Relaxed structures: F-43m ZnTe(110) on Pnnm FeSe2(001)

4 cells of ZnTe(110) on 4 of FeSe2(001), with [1-1-2] along [110]; the film is strained by +4.7% and +0.0% in the plane and −1.1% along its normal. The learned potential PET-MAD placed the film on the substrate, for up to three pairs of terminations. DFT then relaxed up to 6 Å on each side of the interface, with the rest of the substrate held and the rest of the film rigid, and the same atoms of each slab alone.

The interface (52 Fe, 104 Se, 36 Te and 36 Zn atoms), relaxed in r2SCAN+rVV10:
228
Lattice="4.7704 5.745 0 -9.5407 11.4899 0 0 0 53.76" pbc="T T F"
Se 0.958 2.055 6.522
Se -0.958 3.684 6.515
Se -3.813 7.8 6.522
Se 0.958 7.8 6.522
Se -5.728 9.429 6.515
Se -0.958 9.429 6.515
Se -3.813 13.545 6.522
Se -5.728 15.174 6.515
Fe 0 5.743 6.81
Fe 4.77 5.743 6.81
Fe -4.77 11.488 6.81
Fe 0 11.488 6.81
Fe -2.384 2.871 8.304
Fe -7.154 8.616 8.304
Fe -2.383 8.616 8.304
Fe -7.154 14.361 8.304
Se -3.377 4.964 8.368
Se 1.393 4.964 8.368
Se -1.391 6.523 8.371
Se 3.379 6.523 8.371
Se -8.148 10.709 8.368
Se -3.377 10.709 8.368
Se -6.162 12.268 8.371
Se -1.391 12.268 8.371
Se 1.018 2.126 10.101
Se -1.019 3.619 10.101
Fe -4.767 5.744 10.117
Fe 0.003 5.744 10.117
Se -3.752 7.871 10.101
Se 1.018 7.871 10.101
Se -5.79 9.364 10.101
Se -1.019 9.364 10.101
Fe -9.537 11.489 10.117
Fe -4.767 11.489 10.117
Se -3.752 13.616 10.101
Se -5.79 15.109 10.101
Fe -2.385 2.873 11.894
Fe 2.385 2.873 11.894
Se -3.403 4.995 11.894
Se 1.367 4.995 11.894
Se -1.367 6.495 11.894
Se 3.403 6.495 11.894
Fe -7.156 8.617 11.894
Fe -2.385 8.617 11.894
Se -8.174 10.74 11.894
Se -3.403 10.74 11.894
Se -6.137 12.24 11.894
Se -1.367 12.24 11.894
Fe 0 0 13.68
Se 1.018 2.122 13.68
Se -1.018 3.623 13.68
Fe -4.77 5.745 13.68
Fe 0 5.745 13.68
Se -3.752 7.867 13.68
Se 1.018 7.867 13.68
Se -5.788 9.368 13.68
Se -1.018 9.368 13.68
Fe -4.77 11.49 13.68
Se -3.752 13.612 13.68
Se -5.788 15.113 13.68
Fe -2.385 2.873 15.466
Fe 2.385 2.873 15.466
Se -3.403 4.995 15.466
Se 1.367 4.995 15.466
Se -1.367 6.495 15.466
Se 3.403 6.495 15.466
Fe -7.156 8.617 15.466
Fe -2.385 8.617 15.466
Se -8.174 10.74 15.466
Se -3.403 10.74 15.466
Se -6.137 12.24 15.466
Se -1.367 12.24 15.466
Fe 0 0 17.251
Se 1.018 2.122 17.251
Se -1.018 3.623 17.251
Fe -4.77 5.745 17.251
Fe 0 5.745 17.251
Se -3.752 7.867 17.251
Se 1.018 7.867 17.251
Se -5.788 9.368 17.251
Se -1.018 9.368 17.251
Fe -4.77 11.49 17.251
Se -3.752 13.612 17.251
Se -5.788 15.113 17.251
Fe -2.385 2.873 19.037
Fe 2.385 2.873 19.037
Se -3.403 4.995 19.037
Se 1.367 4.995 19.037
Se -1.367 6.495 19.037
Se 3.403 6.495 19.037
Fe -7.156 8.617 19.037
Fe -2.385 8.617 19.037
Se -8.174 10.74 19.037
Se -3.403 10.74 19.037
Se -6.137 12.24 19.037
Se -1.367 12.24 19.037
Fe 0 0 20.823
Se 1.018 2.122 20.823
Se -1.018 3.623 20.823
Fe -4.77 5.745 20.823
Fe 0 5.745 20.823
Se -3.752 7.867 20.823
Se 1.018 7.867 20.823
Se -5.788 9.368 20.823
Se -1.018 9.368 20.823
Fe -4.77 11.49 20.823
Se -3.752 13.612 20.823
Se -5.788 15.113 20.823
Fe -2.385 2.873 22.609
Fe 2.385 2.873 22.609
Se -3.403 4.995 22.609
Se 1.367 4.995 22.609
Se -1.367 6.495 22.609
Se 3.403 6.495 22.609
Fe -7.156 8.617 22.609
Fe -2.385 8.617 22.609
Se -8.174 10.74 22.609
Se -3.403 10.74 22.609
Se -6.137 12.24 22.609
Se -1.367 12.24 22.609
Se 1.014 2.118 24.385
Se -1.03 3.618 24.393
Fe -0.004 5.737 24.38
Fe -4.766 5.753 24.387
Se -3.742 7.872 24.417
Se 1.015 7.854 24.389
Se -5.796 9.377 24.401
Se -1.013 9.37 24.401
Fe -4.77 11.492 24.377
Se -3.747 13.623 24.409
Se -5.794 15.114 24.395
Fe -4.766 17.228 24.389
Se 1.339 4.958 26.144
Se -3.364 10.755 26.127
Se -6.142 12.271 26.134
Se -1.383 12.279 26.148
Fe 2.351 2.883 26.167
Se -3.408 4.985 26.163
Se -1.384 6.474 26.154
Se 3.395 6.478 26.16
Fe -7.16 8.643 26.207
Fe 2.376 8.591 26.17
Se -8.176 10.736 26.167
Fe -2.342 8.601 26.274
Fe -4.719 11.552 27.713
Fe -0.029 5.643 27.815
Fe -4.783 5.762 27.829
Fe -9.49 11.501 27.846
Se 0.907 2.139 27.884
Se 1.044 7.7 27.896
Se -0.868 9.434 27.869
Se -5.626 9.459 27.871
Se -1.107 3.608 27.969
Se -3.801 13.643 28.044
Se -5.773 15.145 27.952
Se -3.704 7.764 28.059
Zn -7.048 14.165 29.922
Te -7.885 11.311 29.958
Te -1.74 12.353 30.025
Zn -4.019 5.348 30.054
Te 0.924 4.877 30.192
Zn -6.279 9.214 30.223
Zn 1.405 7.441 30.353
Te -0.817 8.803 30.583
Te -4.501 9.975 32.129
Zn -3.442 12.416 32.114
Te -5.411 14.305 32.052
Zn -4.601 16.875 32.106
Zn -0.703 4.238 32.157
Te 3.177 7.47 32.225
Te -2.912 5.729 32.345
Zn -2.538 8.294 32.458
Zn 1.505 6.941 34.235
Te -1.893 12.889 34.246
Zn -6.887 14.018 34.243
Te -0.636 8.632 34.303
Zn 0.154 11.15 34.335
Te -7.846 11.511 34.267
Te 0.705 4.408 34.353
Zn -5.86 9.707 34.355
Zn -0.979 3.995 36.417
Te -3.019 5.773 36.417
Te 2.943 7.21 36.417
Zn -2.172 8.303 36.417
Te -4.212 10.082 36.417
Zn -3.364 12.612 36.417
Te -5.405 14.391 36.417
Zn -4.557 16.921 36.417
Te 0.558 4.337 38.545
Zn 1.406 6.867 38.546
Te -0.634 8.646 38.545
Zn -5.749 9.74 38.546
Zn 0.214 11.176 38.546
Te -7.79 11.518 38.545
Te -1.827 12.954 38.545
Zn -6.942 14.048 38.546
Zn -0.979 3.995 40.675
Te -3.019 5.773 40.674
Te 2.943 7.21 40.674
Zn -2.172 8.303 40.675
Te -4.212 10.082 40.674
Zn -3.364 12.612 40.675
Te -5.405 14.391 40.674
Zn -4.557 16.921 40.675
Te 0.546 4.338 42.812
Zn 1.395 6.871 42.779
Te -0.647 8.646 42.812
Zn -5.761 9.743 42.779
Zn 0.202 11.179 42.779
Te -7.803 11.519 42.812
Te -1.839 12.955 42.812
Zn -6.953 14.052 42.779
Te -3.018 5.783 44.912
Te 2.945 7.219 44.912
Te -4.21 10.092 44.912
Te -5.403 14.4 44.912
Zn -0.978 4.004 44.984
Zn -2.17 8.312 44.984
Zn -3.363 12.621 44.984
Zn -4.555 16.93 44.984
Zn 0.944 6.774 46.51
Zn -6.212 9.646 46.51
Zn -0.249 11.082 46.51
Zn -7.404 13.955 46.51
Te 0.409 4.31 47.201
Te -0.784 8.619 47.201
Te -7.939 11.491 47.201
Te -1.976 12.927 47.201

The strained slab of F-43m ZnTe(110) alone (36 Te and 36 Zn atoms), relaxed in r2SCAN+rVV10:
72
Lattice="4.7704 5.745 0 -9.5407 11.4899 0 0 0 30.72" pbc="T T F"
Te 0.421 4.294 6.706
Te -0.776 8.604 6.706
Te -7.927 11.474 6.706
Te -1.964 12.911 6.707
Zn 0.95 6.759 7.396
Zn -6.203 9.63 7.397
Zn -0.244 11.067 7.398
Zn -7.396 13.938 7.393
Zn -0.968 3.989 8.922
Zn -2.164 8.296 8.922
Zn -3.354 12.606 8.922
Zn -4.548 16.915 8.922
Te -3.01 5.766 8.997
Te 2.952 7.205 8.995
Te -4.203 10.078 8.997
Te -5.394 14.385 8.996
Te 0.552 4.324 11.095
Zn 1.4 6.856 11.126
Te -0.643 8.632 11.094
Zn -5.756 9.728 11.126
Zn 0.207 11.164 11.127
Te -7.8 11.503 11.093
Te -1.834 12.941 11.094
Zn -6.948 14.035 11.125
Zn -0.971 3.979 13.231
Te -3.011 5.758 13.23
Te 2.951 7.194 13.23
Zn -2.164 8.288 13.231
Te -4.204 10.066 13.23
Zn -3.356 12.596 13.231
Te -5.397 14.375 13.23
Zn -4.549 16.905 13.231
Te 0.566 4.321 15.359
Zn 1.414 6.851 15.36
Te -0.626 8.63 15.359
Zn -5.741 9.724 15.36
Zn 0.222 11.16 15.36
Te -7.782 11.502 15.359
Te -1.819 12.939 15.359
Zn -6.934 14.033 15.36
Zn -0.971 3.979 17.489
Te -3.011 5.758 17.488
Te 2.951 7.194 17.488
Zn -2.164 8.288 17.489
Te -4.204 10.066 17.488
Zn -3.356 12.596 17.489
Te -5.397 14.375 17.488
Zn -4.549 16.905 17.489
Te 0.554 4.322 19.626
Zn 1.403 6.855 19.593
Te -0.639 8.63 19.626
Zn -5.753 9.727 19.593
Zn 0.21 11.164 19.593
Te -7.795 11.503 19.626
Te -1.831 12.939 19.626
Zn -6.945 14.036 19.593
Te -3.01 5.767 21.725
Te 2.953 7.204 21.725
Te -4.202 10.076 21.725
Te -5.395 14.385 21.725
Zn -0.97 3.988 21.798
Zn -2.162 8.297 21.798
Zn -3.355 12.605 21.798
Zn -4.547 16.914 21.798
Zn 0.952 6.758 23.324
Zn -6.204 9.63 23.324
Zn -0.241 11.067 23.324
Zn -7.396 13.939 23.324
Te 0.417 4.294 24.014
Te -0.776 8.603 24.014
Te -7.931 11.476 24.014
Te -1.968 12.912 24.014
